Relaxed surfaces of TaFePt2 (I4/mmm)

Miller indices refer to the conventional cell with roughly a = 3.9 Å, c = 8.0 Å. A slab's termination, or an adsorbate's site, needn't be the most stable one. Unless it was free, the lattice is the bulk crystal's, which may come from another functional.

A (112) slab (4 Fe, 8 Pt and 4 Ta atoms, net moment 10 μB), relaxed in r2SCAN:
16
Lattice="4.8122 0 0 0 5.4868 0 0 0 21.6617" pbc="T T F"
Fe 1.676 0 7.438
Pt 4.16 1.354 7.451
Pt 4.16 4.133 7.451
Ta 1.671 2.743 7.563
Ta 0.029 0 9.631
Fe 0.019 2.743 9.628
Pt 2.435 1.367 9.727
Pt 2.435 4.12 9.727
Pt 0.813 1.377 11.935
Pt 0.813 4.11 11.935
Fe 3.229 0 12.033
Ta 3.219 2.743 12.031
Ta 1.577 0 14.098
Pt 3.901 1.39 14.21
Fe 1.572 2.743 14.224
Pt 3.901 4.097 14.21

A (112) slab with CO added as an adsorbate (1 C, 8 Fe, 1 O, 16 Pt and 8 Ta atoms, net moment 19.1 μB), relaxed in r2SCAN with the first 16 atoms held:
34
Lattice="4.8122 5.4868 0 -4.8122 5.4868 0 0 0 21.6617" pbc="T T F"
Pt -0.653 1.354 6.201
Pt -0.653 4.133 6.201
Fe -3.136 5.487 6.188
Fe 1.676 5.487 6.188
Pt -0.653 6.841 6.201
Pt -0.653 9.62 6.201
Ta 1.671 2.743 6.313
Ta 1.671 8.23 6.313
Fe 0.019 2.743 8.378
Ta -4.783 5.487 8.381
Ta 0.029 5.487 8.381
Fe 0.019 8.23 8.378
Pt -2.377 4.12 8.477
Pt 2.435 4.12 8.477
Pt -2.377 6.854 8.477
Pt 2.435 6.854 8.477
Pt 0.828 1.382 10.698
Pt 0.827 4.105 10.698
Pt 0.827 6.853 10.689
Pt 0.827 9.607 10.688
Ta -1.594 2.743 10.775
Fe -1.568 5.484 10.782
Fe 3.244 5.49 10.782
Ta -1.572 8.23 10.768
Ta 1.601 5.412 12.855
Ta -3.212 5.562 12.856
Pt -0.848 6.876 12.941
Pt -0.847 9.584 12.941
Pt -0.96 1.379 12.968
Fe 1.52 2.744 12.967
Pt -0.962 4.108 12.968
Fe 1.571 8.229 12.974
C 1.302 2.753 14.743
O 1.221 2.757 15.892

A (112) slab with CO added as an adsorbate (1 C, 8 Fe, 1 O, 16 Pt and 8 Ta atoms, net moment 19.1 μB), relaxed in r2SCAN with the first 16 atoms held:
34
Lattice="4.8122 5.4868 0 -4.8122 5.4868 0 0 0 21.6617" pbc="T T F"
Pt -0.653 1.354 6.201
Pt -0.653 4.133 6.201
Fe -3.136 5.487 6.188
Fe 1.676 5.487 6.188
Pt -0.653 6.841 6.201
Pt -0.653 9.62 6.201
Ta 1.671 2.743 6.313
Ta 1.671 8.23 6.313
Fe 0.019 2.743 8.378
Ta -4.783 5.487 8.381
Ta 0.029 5.487 8.381
Fe 0.019 8.23 8.378
Pt -2.377 4.12 8.477
Pt 2.435 4.12 8.477
Pt -2.377 6.854 8.477
Pt 2.435 6.854 8.477
Pt 0.821 1.381 10.672
Ta -1.584 2.722 10.742
Pt 0.796 4.116 10.674
Pt 0.825 6.865 10.687
Pt 0.845 9.612 10.728
Fe -1.587 5.476 10.808
Fe 3.248 5.484 10.76
Ta -1.584 8.231 10.761
Ta 1.569 5.467 12.845
Pt -0.876 1.343 12.932
Pt -0.905 6.878 12.942
Pt -0.952 9.57 12.943
Fe 1.577 2.723 12.953
Pt -0.758 4.068 13.008
Ta -3.304 5.536 12.972
Fe 1.554 8.192 12.956
C -2.352 3.876 14.179
O -2.904 4.741 14.924

A (112) slab with CO added as an adsorbate (1 C, 8 Fe, 1 O, 16 Pt and 8 Ta atoms, net moment 19.4 μB), relaxed in r2SCAN with the first 16 atoms held:
34
Lattice="4.8122 5.4868 0 -4.8122 5.4868 0 0 0 21.6617" pbc="T T F"
Pt -0.653 1.354 6.201
Pt -0.653 4.133 6.201
Fe -3.136 5.487 6.188
Fe 1.676 5.487 6.188
Pt -0.653 6.841 6.201
Pt -0.653 9.62 6.201
Ta 1.671 2.743 6.313
Ta 1.671 8.23 6.313
Fe 0.019 2.743 8.378
Ta -4.783 5.487 8.381
Ta 0.029 5.487 8.381
Fe 0.019 8.23 8.378
Pt -2.377 4.12 8.477
Pt 2.435 4.12 8.477
Pt -2.377 6.854 8.477
Pt 2.435 6.854 8.477
Pt 0.801 1.377 10.698
Pt 0.818 4.105 10.697
Pt 0.815 6.863 10.672
Pt 0.804 9.608 10.684
Ta -1.597 2.754 10.784
Fe -1.584 5.488 10.777
Fe 3.238 5.497 10.78
Ta -1.586 8.233 10.758
Ta 1.566 5.475 12.843
Ta -3.214 5.519 12.874
Pt -0.869 6.892 12.938
Pt -0.925 9.582 12.947
Pt -0.981 1.384 13.029
Pt -0.937 4.126 12.961
Fe 1.559 8.254 12.952
Fe 1.575 2.706 13.056
C 0.668 1.653 14.447
O 0.599 1.538 15.614
